Relaxed surfaces of Pd5PbSb (I4/mmm)

Miller indices refer to the conventional cell with roughly a = 4.0 Å, c = 29.2 Å. A slab's termination, or an adsorbate's site, needn't be the most stable one. Unless it was free, the lattice is the bulk crystal's, which may come from another functional.

A (001) slab (2 Pb, 10 Pd and 2 Sb atoms), relaxed in RPBE:
14
Lattice="4.1281 0 0 0 4.1281 0 0 0 26.9566" pbc="T T F"
Pd 0 0 7.304
Sb 2.064 2.064 7.303
Pd 2.064 0 9.261
Pd 0 2.064 9.261
Pd 0 0 11.38
Pb 2.064 2.064 11.401
Pd 2.064 0 13.478
Pd 0 2.064 13.478
Pd 0 0 15.577
Pb 2.064 2.064 15.556
Pd 2.064 0 17.696
Pd 0 2.064 17.696
Pd 0 0 19.653
Sb 2.064 2.064 19.654

A (001) slab with O added as an adsorbate (1 O, 4 Pb, 20 Pd and 4 Sb atoms), relaxed in RPBE with the first 20 atoms held:
29
Lattice="4.1281 4.1281 0 -4.1281 4.1281 0 0 0 26.9566" pbc="T T F"
Pd 0 0 6.054
Sb -2.064 2.064 6.053
Sb 2.064 2.064 6.053
Pd 0 4.128 6.054
Pd 0 2.064 8.011
Pd -2.064 4.128 8.011
Pd 2.064 4.128 8.011
Pd 0 6.192 8.011
Pd 0 0 10.13
Pd 0 4.128 10.13
Pb -2.064 2.064 10.151
Pb 2.064 2.064 10.151
Pd 0 2.064 12.228
Pd -2.064 4.128 12.228
Pd 2.064 4.128 12.228
Pd 0 6.192 12.228
Pd 0 0 14.327
Pb -2.064 2.064 14.306
Pb 2.064 2.064 14.306
Pd 0 4.128 14.327
Pd -2.072 4.122 16.369
Pd 0.007 6.201 16.37
Pd -0.037 2.055 16.537
Pd 2.073 4.164 16.538
Sb -2.034 6.16 18.293
Pd -0.089 4.216 18.379
Pd -3.902 3.904 18.485
Sb 2.154 6.101 18.544
O -0.971 0.971 19.875

A (001) slab with O added as an adsorbate (1 O, 4 Pb, 20 Pd and 4 Sb atoms), relaxed in RPBE with the first 20 atoms held:
29
Lattice="4.1281 4.1281 0 -4.1281 4.1281 0 0 0 26.9566" pbc="T T F"
Pd 0 0 6.054
Sb -2.064 2.064 6.053
Sb 2.064 2.064 6.053
Pd 0 4.128 6.054
Pd 0 2.064 8.011
Pd -2.064 4.128 8.011
Pd 2.064 4.128 8.011
Pd 0 6.192 8.011
Pd 0 0 10.13
Pd 0 4.128 10.13
Pb -2.064 2.064 10.151
Pb 2.064 2.064 10.151
Pd 0 2.064 12.228
Pd -2.064 4.128 12.228
Pd 2.064 4.128 12.228
Pd 0 6.192 12.228
Pd 0 0 14.327
Pb -2.064 2.064 14.306
Pb 2.064 2.064 14.306
Pd 0 4.128 14.327
Pd -2.064 4.283 16.334
Pd 2.064 4.02 16.418
Pd -0.201 2.098 16.546
Pd 0.201 6.227 16.546
Sb 2.064 2.069 18.279
Pd -3.958 4.189 18.466
Pd -0.17 4.189 18.466
Sb 2.064 5.556 18.719
O -2.064 3.275 19.424

A (001) slab with O added as an adsorbate (1 O, 4 Pb, 20 Pd and 4 Sb atoms), relaxed in RPBE with the first 20 atoms held:
29
Lattice="4.1281 4.1281 0 -4.1281 4.1281 0 0 0 26.9566" pbc="T T F"
Pd 0 0 6.054
Sb -2.064 2.064 6.053
Sb 2.064 2.064 6.053
Pd 0 4.128 6.054
Pd 0 2.064 8.011
Pd -2.064 4.128 8.011
Pd 2.064 4.128 8.011
Pd 0 6.192 8.011
Pd 0 0 10.13
Pd 0 4.128 10.13
Pb -2.064 2.064 10.151
Pb 2.064 2.064 10.151
Pd 0 2.064 12.228
Pd -2.064 4.128 12.228
Pd 2.064 4.128 12.228
Pd 0 6.192 12.228
Pd 0 0 14.327
Pb -2.064 2.064 14.306
Pb 2.064 2.064 14.306
Pd 0 4.128 14.327
Pd 0.002 1.97 16.262
Pd -0.021 6.301 16.432
Pd -1.941 4.124 16.574
Pd 1.936 4.158 16.689
Pd 0.058 0.2 18.405
Sb -1.782 6.047 18.487
Sb 1.669 6.11 18.543
Pd -0.042 3.268 18.651
O -0.064 5.33 19.609

A (001) slab with O added as an adsorbate (1 O, 4 Pb, 20 Pd and 4 Sb atoms), relaxed in RPBE with the first 20 atoms held:
29
Lattice="4.1281 4.1281 0 -4.1281 4.1281 0 0 0 26.9566" pbc="T T F"
Pd 0 0 6.054
Sb -2.064 2.064 6.053
Sb 2.064 2.064 6.053
Pd 0 4.128 6.054
Pd 0 2.064 8.011
Pd -2.064 4.128 8.011
Pd 2.064 4.128 8.011
Pd 0 6.192 8.011
Pd 0 0 10.13
Pd 0 4.128 10.13
Pb -2.064 2.064 10.151
Pb 2.064 2.064 10.151
Pd 0 2.064 12.228
Pd -2.064 4.128 12.228
Pd 2.064 4.128 12.228
Pd 0 6.192 12.228
Pd 0 0 14.327
Pb -2.064 2.064 14.306
Pb 2.064 2.064 14.306
Pd 0 4.128 14.327
Pd 0.003 2.064 16.432
Pd -2.064 4.131 16.432
Pd 2.064 4.125 16.432
Pd -0.003 6.192 16.432
Sb -2.064 2.064 18.314
Pd 0 0 18.375
Sb 2.064 2.064 18.435
Pd 0 4.128 18.375
O 2.064 2.064 20.309

A (001) slab with OH added as an adsorbate (1 H, 1 O, 4 Pb, 20 Pd and 4 Sb atoms), relaxed in RPBE with the first 20 atoms held:
30
Lattice="4.1281 4.1281 0 -4.1281 4.1281 0 0 0 26.9566" pbc="T T F"
Pd 0 0 6.054
Sb -2.064 2.064 6.053
Sb 2.064 2.064 6.053
Pd 0 4.128 6.054
Pd 0 2.064 8.011
Pd -2.064 4.128 8.011
Pd 2.064 4.128 8.011
Pd 0 6.192 8.011
Pd 0 0 10.13
Pd 0 4.128 10.13
Pb -2.064 2.064 10.151
Pb 2.064 2.064 10.151
Pd 0 2.064 12.228
Pd -2.064 4.128 12.228
Pd 2.064 4.128 12.228
Pd 0 6.192 12.228
Pd 0 0 14.327
Pb -2.064 2.064 14.306
Pb 2.064 2.064 14.306
Pd 0 4.128 14.327
Pd 2.065 4.132 16.364
Pd -0.007 6.195 16.373
Pd 0.012 2.091 16.511
Pd -2.041 4.106 16.544
Sb -2.018 6.234 18.326
Sb -1.98 2.098 18.425
Pd 4.059 4.092 18.374
Pd 0.228 4.368 18.495
O -1.075 3.191 20.085
H -0.513 2.577 20.594

A (001) slab with OH added as an adsorbate (1 H, 1 O, 4 Pb, 20 Pd and 4 Sb atoms), relaxed in RPBE with the first 20 atoms held:
30
Lattice="4.1281 4.1281 0 -4.1281 4.1281 0 0 0 26.9566" pbc="T T F"
Pd 0 0 6.054
Sb -2.064 2.064 6.053
Sb 2.064 2.064 6.053
Pd 0 4.128 6.054
Pd 0 2.064 8.011
Pd -2.064 4.128 8.011
Pd 2.064 4.128 8.011
Pd 0 6.192 8.011
Pd 0 0 10.13
Pd 0 4.128 10.13
Pb -2.064 2.064 10.151
Pb 2.064 2.064 10.151
Pd 0 2.064 12.228
Pd -2.064 4.128 12.228
Pd 2.064 4.128 12.228
Pd 0 6.192 12.228
Pd 0 0 14.327
Pb -2.064 2.064 14.306
Pb 2.064 2.064 14.306
Pd 0 4.128 14.327
Pd 2.064 4.141 16.308
Pd -0.018 2.044 16.453
Pd 0.018 6.172 16.453
Pd -2.064 4.136 16.603
Pd 0.22 4.037 18.41
Pd 3.908 4.037 18.41
Sb 2.064 6.146 18.376
Sb -2.064 6.172 18.41
O -2.064 5.306 20.301
H -2.064 6.005 20.981
